Relaxed structures: P63/mcm Ti5Si3(10-10) on Pbcn MgNb2O6(110)

2 cells of Ti5Si3(10-10) on 1 of MgNb2O6(110), with [0001] along [001]; the film is strained by +2.5% and −1.8% in the plane and −0.6% along its normal. The learned potential PET-MAD placed the film on the substrate, for up to three pairs of terminations. DFT then relaxed up to 6 Å on each side of the interface, with the rest of the substrate held and the rest of the film rigid, and the same atoms of each slab alone.

The strained slab of P63/mcm Ti5Si3(10-10) alone (24 Si and 40 Ti atoms), relaxed in r2SCAN+rVV10:
64
Lattice="5.0143 0 0 0 15.2552 0 0 0 25.6" pbc="T T F"
Si 2.634 2.034 7.103
Si 0.126 5.045 7.102
Si 2.636 9.662 7.103
Si 0.128 12.673 7.102
Ti 1.381 7.354 7.471
Ti 3.888 7.353 7.477
Ti 1.381 14.982 7.475
Ti 3.888 14.981 7.473
Ti 0.127 2.598 7.992
Ti 2.634 4.481 7.99
Ti 0.128 10.226 7.992
Ti 2.635 12.109 7.99
Si 0.126 0.587 9.591
Ti 2.634 1.564 9.623
Ti 0.125 5.514 9.623
Si 2.631 6.491 9.591
Si 0.13 8.214 9.591
Ti 2.636 9.192 9.623
Ti 0.127 13.141 9.623
Si 2.635 14.119 9.591
Ti 0.128 2.624 11.178
Ti 2.633 4.453 11.178
Ti 0.128 10.252 11.178
Ti 2.634 12.081 11.178
Ti 1.381 7.352 11.738
Ti 3.888 7.352 11.736
Ti 1.381 14.98 11.737
Ti 3.888 14.98 11.737
Si 2.636 2.029 12.115
Si 0.126 5.048 12.113
Si 2.636 9.656 12.115
Si 0.126 12.676 12.113
Si 0.127 1.236 13.488
Si 2.635 5.842 13.489
Si 0.127 8.864 13.488
Si 2.635 13.469 13.489
Ti 1.38 3.539 13.857
Ti 3.888 3.539 13.857
Ti 1.38 11.167 13.857
Ti 3.888 11.167 13.857
Ti 2.634 0.652 14.416
Ti 0.126 6.425 14.416
Ti 2.634 8.28 14.416
Ti 0.126 14.053 14.416
Ti 0.125 1.652 15.963
Si 2.633 2.689 15.997
Si 0.126 4.389 15.995
Ti 2.634 5.428 15.964
Ti 0.125 9.28 15.963
Si 2.633 10.317 15.997
Si 0.126 12.016 15.995
Ti 2.634 13.056 15.964
Ti 2.633 0.683 17.614
Ti 0.129 6.396 17.61
Ti 2.633 8.31 17.614
Ti 0.129 14.024 17.61
Ti 1.375 3.54 18.128
Ti 3.889 3.542 18.129
Ti 1.375 11.167 18.128
Ti 3.889 11.17 18.129
Si 0.124 1.239 18.482
Si 2.632 5.841 18.483
Si 0.124 8.867 18.482
Si 2.632 13.469 18.483
